Relaxed crystal structures

PON (Cmcm), relaxed in r2SCAN:
{"group": "Cmcm", "cell": {"a": 5.07, "b": 7.385, "c": 5.44}, "sites": [["P", "4a", 0, 0, 0], ["P", "4c", 0, 0.3576, 0.25], ["O", "8f", 0, 0.2372, 0.0216], ["N", "8g", 0.2703, 0.4808, 0.25]]}

PON (C2), relaxed in r2SCAN:
{"group": "C2", "cell": {"a": 9.16, "b": 7.997, "c": 5.046, "beta": 110.57}, "sites": [["P", "2a", 0, 0.91, 0], ["P", "2b", 0, 0.0605, 0.5], ["P", "4c", 0.2987, 0.0755, 0.9827], ["P", "4c", 0.2979, 0.8945, 0.4992], ["N", "4c", 0.1067, 0.0607, 0.8717], ["N", "4c", 0.1077, 0.9092, 0.3669], ["O", "4c", 0.3646, 0.2541, 0.0455], ["O", "4c", 0.3649, 0.7171, 0.5224], ["N", "4c", 0.3663, -0.0172, 0.7851], ["O", "4c", 0.3572, 0.9897, 0.282]]}

PON (Pnma), relaxed in r2SCAN:
{"group": "Pnma", "cell": {"a": 9.314, "b": 5.13, "c": 4.411}, "sites": [["P", "4c", 0.2644, 0.25, 0.9398], ["P", "4c", 0.0899, 0.25, 0.3993], ["O", "4c", 0.1076, 0.25, 0.7491], ["O", "4c", 0.425, 0.25, 0.1458], ["N", "8d", 0.1751, 0.0194, 0.2284]]}

PON (P-6), relaxed in r2SCAN:
{"group": "P-6", "cell": {"a": 8.098, "c": 4.873}, "sites": [["P", "3j", 0.4904, 0.6024, 0], ["P", "3k", 0.4997, 0.4063, 0.5], ["O", "6l", 0.5946, 0.5649, 0.2488], ["N", "3j", 0.2704, 0.4501, 0], ["N", "1f", "2/3", "1/3", 0.5], ["N", "2g", 0, 0, 0.3878]]}

PON (C2), relaxed in r2SCAN:
{"group": "C2", "cell": {"a": 9.232, "b": 11.627, "c": 5.088, "beta": 119.49}, "sites": [["P", "2a", 0, 0.14, 0], ["P", "4c", 0.9143, 0.9344, 0.1564], ["P", "4c", 0.1271, 0.3697, 0.218], ["O", "2b", 0, 0.8923, 0.5], ["O", "4c", 0.7326, 0.8826, 0.0309], ["O", "4c", 0.1252, 0.2292, 0.2503], ["N", "2a", 0, 0.8678, 0], ["N", "4c", 0.9057, 0.0697, 0.1353], ["N", "4c", 0.9972, 0.6166, 0.3901]]}

PON (P1), relaxed in r2SCAN:
{"group": "P1", "cell": {"a": 6.371, "b": 6.345, "c": 6.757, "alpha": 90.47, "beta": 89.16, "gamma": 120.57}, "sites": [["P", "1a", 0.4035, 0.3407, 0], ["P", "1a", 0.6586, 0.0522, 0.0069], ["P", "1a", 0.9442, 0.5935, -0.0055], ["P", "1a", 0.3329, 0.6625, 0.2672], ["P", "1a", 0.3435, 0.6546, 0.7181], ["N", "1a", 0.6719, 0.3267, -0.0096], ["N", "1a", 0.3242, 0.6741, 0.4956], ["N", "1a", 0.4765, 0.5497, 0.1681], ["O", "1a", 0.4476, 0.9379, 0.1863], ["O", "1a", 0.0565, 0.5363, 0.1945], ["O", "1a", 0.4785, 0.5201, 0.78], ["O", "1a", 0.4712, 0.9175, 0.8138], ["O", "1a", 0.0849, 0.5097, 0.8225], ["N", "1a", 0.0136, -0.0482, 0.5648], ["N", "1a", 0.9721, 1.0376, 0.4437]]}
